Relaxed structures from a DFT study of OH adsorbed on α-cristobalite SiO2(101) with 4.9 F per nm²

They can include metastable forms and reference structures, such as a clean host or a free molecule. Learned potentials proposed many of the starting structures, and made any amorphous part.

A slab (F8H9O57Si32, net moment 1 μB), relaxed in r2SCAN+rVV10 with the first 40 atoms held:
106
Lattice="12.8567 0 0 -2.0524 12.6918 0 0 0 25" pbc="T T F"
H 7.08 2.814 5
H 3.353 5.987 5
H -0.375 9.16 5
H 8.755 12.333 5
H 1.73 0.184 5.474
H 10.859 3.357 5.474
H 7.132 6.53 5.474
H 3.405 9.703 5.474
O 5.86 1.102 6.332
O 2.133 4.275 6.332
O 11.262 7.448 6.332
O 7.535 10.621 6.332
Si 6.589 2.542 6.355
Si 2.862 5.715 6.355
Si -0.866 8.888 6.355
Si 8.264 12.061 6.355
Si 2.254 0.294 6.843
O 9.267 0.518 6.773
Si 11.383 3.467 6.843
O 5.539 3.691 6.773
Si 7.656 6.64 6.843
O 1.812 6.864 6.773
Si 3.929 9.813 6.843
O 10.941 10.037 6.773
O 0 2.816 6.898
O 9.129 5.989 6.898
O 5.402 9.162 6.898
O 1.675 12.335 6.898
Si 5.232 0.017 7.345
O 2.383 1.84 7.29
Si 1.505 3.19 7.345
O 11.512 5.013 7.29
Si 10.634 6.363 7.345
O 7.785 8.186 7.29
Si 6.907 9.536 7.345
O 4.058 11.358 7.29
O 7.806 2.577 7.414
O 4.078 5.75 7.414
O 0.351 8.923 7.414
O 9.48 12.096 7.414
Si 9.104 1.718 7.845
Si 5.376 4.892 7.844
Si 1.649 8.064 7.846
Si 10.778 11.237 7.845
O 10.407 2.674 7.866
O 6.681 5.845 7.866
O 2.953 9.019 7.865
O -0.775 12.193 7.865
O 5.264 0.649 8.833
O 1.536 3.823 8.831
O 10.669 6.992 8.833
O 6.942 10.165 8.833
O 8.905 1.123 9.33
O 5.171 4.3 9.332
O 1.441 7.474 9.331
O 10.579 10.642 9.331
Si 4.72 0.363 10.324
O 0.252 2.105 10.318
Si 0.996 3.54 10.323
O 9.409 5.271 10.334
Si 10.138 6.714 10.33
O 5.687 8.423 10.316
Si 6.4 9.87 10.324
O 1.926 11.62 10.311
O -0.046 4.693 10.749
O 9.086 7.861 10.749
O 5.344 11.015 10.747
Si 9.523 1.263 10.818
O 3.676 1.514 10.753
Si 5.805 4.443 10.811
O 3.552 6.978 10.835
Si 2.076 7.621 10.812
Si -1.658 10.792 10.817
O 10.996 0.608 10.876
O 7.279 3.789 10.852
O -0.188 10.131 10.878
O 9.666 2.814 11.247
O 2.214 9.174 11.238
O -1.512 12.346 11.234
Si 12.501 0.986 11.302
Si 8.78 4.153 11.304
O 5.941 5.988 11.256
Si 5.047 7.325 11.312
Si 1.319 10.505 11.302
O 5.941 0.393 11.379
O 2.22 3.573 11.369
O 11.36 6.763 11.381
O 7.62 9.927 11.38
O 8.546 0.479 11.828
Si 3.514 2.729 11.806
O 4.852 3.632 11.832
Si -0.197 5.908 11.803
O 1.108 6.843 11.835
Si 8.92 9.076 11.8
O 10.223 10.018 11.836
Si 5.188 12.231 11.796
F 12.529 1.549 12.77
F 8.783 4.71 12.775
F 5.085 7.936 12.759
F 1.349 11.077 12.766
F 3.312 2.147 13.247
F -0.418 5.333 13.243
F 8.708 8.498 13.242
F 4.978 11.661 13.24
O 3.746 5.29 13.344
H 4.355 5.065 14.069

A slab (F8H9O57Si32, net moment 1 μB), relaxed in r2SCAN+rVV10 with the first 40 atoms held:
106
Lattice="12.8567 0 0 -2.0524 12.6918 0 0 0 25" pbc="T T F"
H 7.08 2.814 5
H 3.353 5.987 5
H -0.375 9.16 5
H 8.755 12.333 5
H 1.73 0.184 5.474
H 10.859 3.357 5.474
H 7.132 6.53 5.474
H 3.405 9.703 5.474
O 5.86 1.102 6.332
O 2.133 4.275 6.332
O 11.262 7.448 6.332
O 7.535 10.621 6.332
Si 6.589 2.542 6.355
Si 2.862 5.715 6.355
Si -0.866 8.888 6.355
Si 8.264 12.061 6.355
Si 2.254 0.294 6.843
O 9.267 0.518 6.773
Si 11.383 3.467 6.843
O 5.539 3.691 6.773
Si 7.656 6.64 6.843
O 1.812 6.864 6.773
Si 3.929 9.813 6.843
O 10.941 10.037 6.773
O 0 2.816 6.898
O 9.129 5.989 6.898
O 5.402 9.162 6.898
O 1.675 12.335 6.898
Si 5.232 0.017 7.345
O 2.383 1.84 7.29
Si 1.505 3.19 7.345
O 11.512 5.013 7.29
Si 10.634 6.363 7.345
O 7.785 8.186 7.29
Si 6.907 9.536 7.345
O 4.058 11.358 7.29
O 7.806 2.577 7.414
O 4.078 5.75 7.414
O 0.351 8.923 7.414
O 9.48 12.096 7.414
Si 5.374 4.891 7.848
Si 1.649 8.066 7.845
Si 10.778 11.24 7.834
Si 9.109 1.714 7.852
O 10.404 2.68 7.863
O 6.679 5.845 7.866
O 2.953 9.02 7.865
O -0.771 12.186 7.864
O 5.267 0.653 8.83
O 1.523 3.838 8.822
O 10.662 7.005 8.829
O 6.933 10.169 8.832
O 8.967 1.087 9.332
O 5.157 4.314 9.342
O 1.444 7.493 9.339
O 10.566 10.61 9.306
Si 4.675 0.416 10.308
Si 0.981 3.607 10.324
O 9.299 5.376 10.335
Si 10.091 6.781 10.321
O 5.593 8.509 10.331
Si 6.351 9.936 10.317
O 1.839 11.693 10.312
O 0.335 2.14 10.411
O 3.651 1.609 10.676
O -0.06 4.782 10.699
O 9.094 7.991 10.707
O 5.321 11.119 10.695
Si 9.53 1.307 10.841
Si 5.766 4.489 10.832
Si 2.026 7.677 10.836
Si -1.717 10.85 10.792
O 7.232 3.836 10.901
O 3.494 7.021 10.938
O -0.255 10.188 10.946
O -1.558 12.468 10.964
O 10.989 0.652 11.051
O 9.629 2.888 11.141
O 5.892 6.047 11.235
O 2.16 9.242 11.231
Si 8.745 4.21 11.297
Si 5.01 7.387 11.328
Si 1.264 10.57 11.311
O 5.865 0.437 11.396
O 2.23 3.727 11.351
O 11.292 6.796 11.396
O 7.545 9.973 11.402
Si 12.452 1.203 11.536
Si 3.481 2.804 11.746
O 8.476 0.586 11.83
Si -0.251 5.952 11.793
O 1.03 6.927 11.85
Si 8.88 9.166 11.793
O 10.138 10.174 11.848
Si 5.147 12.307 11.778
O 4.805 3.703 11.867
F 12.001 2.405 12.532
F 8.806 4.725 12.781
F 5.081 7.944 12.796
F 1.311 11.163 12.772
O 0.346 0.417 12.927
H 1.264 0.682 13.113
F 3.16 2.133 13.142
F -0.442 5.352 13.225
F 8.706 8.548 13.222
F 4.952 11.688 13.205

A slab (F8H9O57Si32, net moment 1 μB), relaxed in r2SCAN+rVV10 with the first 40 atoms held:
106
Lattice="12.8567 0 0 -2.0524 12.6918 0 0 0 25" pbc="T T F"
H 7.08 2.814 5
H 3.353 5.987 5
H -0.375 9.16 5
H 8.755 12.333 5
H 1.73 0.184 5.474
H 10.859 3.357 5.474
H 7.132 6.53 5.474
H 3.405 9.703 5.474
O 5.86 1.102 6.332
O 2.133 4.275 6.332
O 11.262 7.448 6.332
O 7.535 10.621 6.332
Si 6.589 2.542 6.355
Si 2.862 5.715 6.355
Si -0.866 8.888 6.355
Si 8.264 12.061 6.355
Si 2.254 0.294 6.843
O 9.267 0.518 6.773
Si 11.383 3.467 6.843
O 5.539 3.691 6.773
Si 7.656 6.64 6.843
O 1.812 6.864 6.773
Si 3.929 9.813 6.843
O 10.941 10.037 6.773
O 0 2.816 6.898
O 9.129 5.989 6.898
O 5.402 9.162 6.898
O 1.675 12.335 6.898
Si 5.232 0.017 7.345
O 2.383 1.84 7.29
Si 1.505 3.19 7.345
O 11.512 5.013 7.29
Si 10.634 6.363 7.345
O 7.785 8.186 7.29
Si 6.907 9.536 7.345
O 4.058 11.358 7.29
O 7.806 2.577 7.414
O 4.078 5.75 7.414
O 0.351 8.923 7.414
O 9.48 12.096 7.414
Si 5.377 4.892 7.845
Si 1.649 8.065 7.847
Si 10.777 11.238 7.843
Si 9.103 1.714 7.853
O 10.407 2.672 7.864
O 6.68 5.847 7.866
O 2.952 9.022 7.866
O -0.773 12.191 7.866
O 5.24 0.658 8.827
O 1.554 3.815 8.836
O 10.685 7.004 8.827
O 6.908 10.182 8.824
O 8.901 1.123 9.34
O 5.183 4.295 9.332
O 1.456 7.478 9.338
O 10.575 10.645 9.328
Si 4.83 0.345 10.348
O 0.298 2.049 10.286
Si 1.021 3.49 10.324
O 9.419 5.264 10.289
Si 10.159 6.699 10.321
Si 6.43 9.897 10.341
O 5.725 8.441 10.356
O 2.125 11.575 10.454
O 11.004 0.606 10.846
Si 9.529 1.274 10.828
Si 5.826 4.441 10.809
O -0.035 4.617 10.777
O 3.579 6.956 10.834
Si 2.093 7.585 10.821
O 9.109 7.829 10.771
O -0.116 10.176 10.759
Si -1.615 10.777 10.795
O 5.374 11.017 10.82
O 3.762 1.435 10.861
O 7.298 3.784 10.85
O 6.226 0.525 11.195
O 9.712 2.835 11.214
O 5.966 5.987 11.246
Si 12.506 0.963 11.286
Si 8.806 4.156 11.279
Si 5.075 7.324 11.309
O 2.21 9.117 11.314
O 7.723 9.957 11.302
Si 1.355 10.474 11.342
O -1.509 12.32 11.257
O 2.25 3.509 11.374
O 11.393 6.72 11.361
Si 3.565 2.709 11.831
O 4.86 3.658 11.835
Si -0.183 5.853 11.804
O 1.145 6.757 11.825
Si 8.972 9.075 11.789
O 10.326 9.947 11.825
O 8.584 0.563 11.902
Si 5.371 12.115 12.032
F 12.534 1.563 12.74
F 8.822 4.729 12.744
F 5.053 7.861 12.786
F 1.216 10.995 12.819
O 3.874 12.147 12.936
F 8.713 8.539 13.237
F 6.057 11.279 13.227
F 3.381 2.186 13.301
F -0.413 5.308 13.254
H 5.821 0.157 13.596

A slab (F8H9O57Si32, net moment 1 μB), relaxed in r2SCAN+rVV10 with the first 40 atoms held:
106
Lattice="12.8567 0 0 -2.0524 12.6918 0 0 0 25" pbc="T T F"
H 7.08 2.814 5
H 3.353 5.987 5
H -0.375 9.16 5
H 8.755 12.333 5
H 1.73 0.184 5.474
H 10.859 3.357 5.474
H 7.132 6.53 5.474
H 3.405 9.703 5.474
O 5.86 1.102 6.332
O 2.133 4.275 6.332
O 11.262 7.448 6.332
O 7.535 10.621 6.332
Si 6.589 2.542 6.355
Si 2.862 5.715 6.355
Si -0.866 8.888 6.355
Si 8.264 12.061 6.355
Si 2.254 0.294 6.843
O 9.267 0.518 6.773
Si 11.383 3.467 6.843
O 5.539 3.691 6.773
Si 7.656 6.64 6.843
O 1.812 6.864 6.773
Si 3.929 9.813 6.843
O 10.941 10.037 6.773
O 0 2.816 6.898
O 9.129 5.989 6.898
O 5.402 9.162 6.898
O 1.675 12.335 6.898
Si 5.232 0.017 7.345
O 2.383 1.84 7.29
Si 1.505 3.19 7.345
O 11.512 5.013 7.29
Si 10.634 6.363 7.345
O 7.785 8.186 7.29
Si 6.907 9.536 7.345
O 4.058 11.358 7.29
O 7.806 2.577 7.414
O 4.078 5.75 7.414
O 0.351 8.923 7.414
O 9.48 12.096 7.414
Si 9.104 1.718 7.844
Si 1.652 8.065 7.847
Si 10.778 11.237 7.844
O 10.408 2.672 7.867
Si 5.376 4.895 7.851
O 6.686 5.839 7.862
O 2.947 9.025 7.861
O -0.774 12.191 7.867
O 5.255 0.638 8.839
O 1.522 3.804 8.841
O 10.66 6.982 8.839
O 6.959 10.206 8.815
O 8.896 1.12 9.329
O 5.167 4.315 9.343
O 1.458 7.468 9.335
O 10.571 10.636 9.326
O 5.646 8.446 10.024
Si 4.668 0.31 10.304
O 0.19 2.081 10.298
Si 0.947 3.511 10.319
O 9.294 5.258 10.254
Si 10.049 6.687 10.304
Si 6.371 9.888 10.291
O 1.918 11.544 10.258
O 3.565 1.411 10.719
O -0.087 4.676 10.734
O 9.016 7.855 10.706
O 5.316 11.035 10.715
Si 9.482 1.272 10.827
Si -1.697 10.774 10.824
O 10.943 0.595 10.927
O 7.226 3.745 10.89
Si 5.742 4.373 10.851
Si 1.997 7.591 10.851
O -0.224 10.117 10.905
O 3.426 6.871 11.013
O 9.638 2.827 11.238
O -1.562 12.327 11.25
Si 12.459 0.974 11.311
Si 8.73 4.154 11.283
O 2.173 9.138 11.293
Si 1.292 10.483 11.296
O 5.859 0.362 11.396
O 2.155 3.512 11.39
O 5.813 5.879 11.439
O 11.219 6.671 11.412
O 7.572 9.932 11.366
O 8.47 0.513 11.828
Si 3.436 2.619 11.786
O 4.771 3.507 11.799
Si -0.303 5.865 11.805
O 0.944 6.874 11.835
Si 8.858 9.054 11.774
O 10.172 9.985 11.819
Si 5.139 12.235 11.776
Si 4.674 6.845 12.032
O 5.334 8.305 12.343
F 8.782 4.756 12.734
F 1.354 11.114 12.737
F 12.523 1.56 12.768
H 4.825 8.948 12.85
F 3.224 2.031 13.222
F -0.479 5.257 13.238
F 8.649 8.469 13.212
F 4.949 11.591 13.202
F 4.146 6.276 13.406

A slab (F8H9O57Si32, net moment 1 μB), relaxed in r2SCAN+rVV10 with the first 40 atoms held:
106
Lattice="12.8567 0 0 -2.0524 12.6918 0 0 0 25" pbc="T T F"
H 7.08 2.814 5
H 3.353 5.987 5
H -0.375 9.16 5
H 8.755 12.333 5
H 1.73 0.184 5.474
H 10.859 3.357 5.474
H 7.132 6.53 5.474
H 3.405 9.703 5.474
O 5.86 1.102 6.332
O 2.133 4.275 6.332
O 11.262 7.448 6.332
O 7.535 10.621 6.332
Si 6.589 2.542 6.355
Si 2.862 5.715 6.355
Si -0.866 8.888 6.355
Si 8.264 12.061 6.355
Si 2.254 0.294 6.843
O 9.267 0.518 6.773
Si 11.383 3.467 6.843
O 5.539 3.691 6.773
Si 7.656 6.64 6.843
O 1.812 6.864 6.773
Si 3.929 9.813 6.843
O 10.941 10.037 6.773
O 0 2.816 6.898
O 9.129 5.989 6.898
O 5.402 9.162 6.898
O 1.675 12.335 6.898
Si 5.232 0.017 7.345
O 2.383 1.84 7.29
Si 1.505 3.19 7.345
O 11.512 5.013 7.29
Si 10.634 6.363 7.345
O 7.785 8.186 7.29
Si 6.907 9.536 7.345
O 4.058 11.358 7.29
O 7.806 2.577 7.414
O 4.078 5.75 7.414
O 0.351 8.923 7.414
O 9.48 12.096 7.414
Si 9.104 1.718 7.845
Si 5.376 4.892 7.844
Si 1.651 8.061 7.848
Si 10.779 11.238 7.845
O 10.408 2.673 7.866
O 6.68 5.846 7.865
O 2.951 9.022 7.863
O -0.775 12.193 7.865
O 5.262 0.652 8.831
O 1.529 3.817 8.835
O 10.657 6.993 8.834
O 6.94 10.174 8.829
O 8.897 1.129 9.332
O 5.171 4.301 9.331
O 1.473 7.444 9.325
O 10.578 10.649 9.332
Si 4.674 0.416 10.314
O 0.191 2.154 10.338
Si 0.953 3.58 10.323
O 9.321 5.311 10.318
Si 10.079 6.739 10.318
O 5.588 8.489 10.29
Si 6.353 9.913 10.307
O 1.822 11.706 10.317
O 3.665 1.612 10.697
O -0.075 4.761 10.706
O 9.043 7.915 10.705
O 5.317 11.087 10.695
Si 9.486 1.298 10.828
Si 5.768 4.482 10.823
Si 2.048 7.658 10.827
Si -1.698 10.824 10.832
O 10.953 0.635 10.921
O 7.228 3.803 10.918
O -0.234 10.157 10.944
O 3.512 6.989 10.963
O 2.201 9.238 11.113
O 9.633 2.855 11.23
O 5.931 6.042 11.205
O -1.548 12.383 11.226
Si 12.463 1.022 11.323
Si 8.739 4.188 11.315
Si 5.033 7.37 11.308
Si 1.288 10.542 11.292
O 5.875 0.42 11.392
O 2.157 3.619 11.396
O 11.275 6.774 11.398
O 7.546 9.936 11.393
O 8.484 0.537 11.835
Si 3.478 2.787 11.789
O 4.764 3.749 11.846
Si -0.252 5.951 11.786
O 1.02 6.93 11.824
Si 8.867 9.102 11.786
O 10.15 10.07 11.834
Si 5.141 12.272 11.776
F 12.515 1.571 12.794
F 8.794 4.751 12.781
F 5.173 7.95 12.767
F 1.403 11.049 12.778
F 3.283 2.158 13.211
F -0.438 5.336 13.214
F 8.673 8.492 13.215
F 4.937 11.644 13.201
O 2.841 8.255 13.904
H 3.29 9.086 14.139
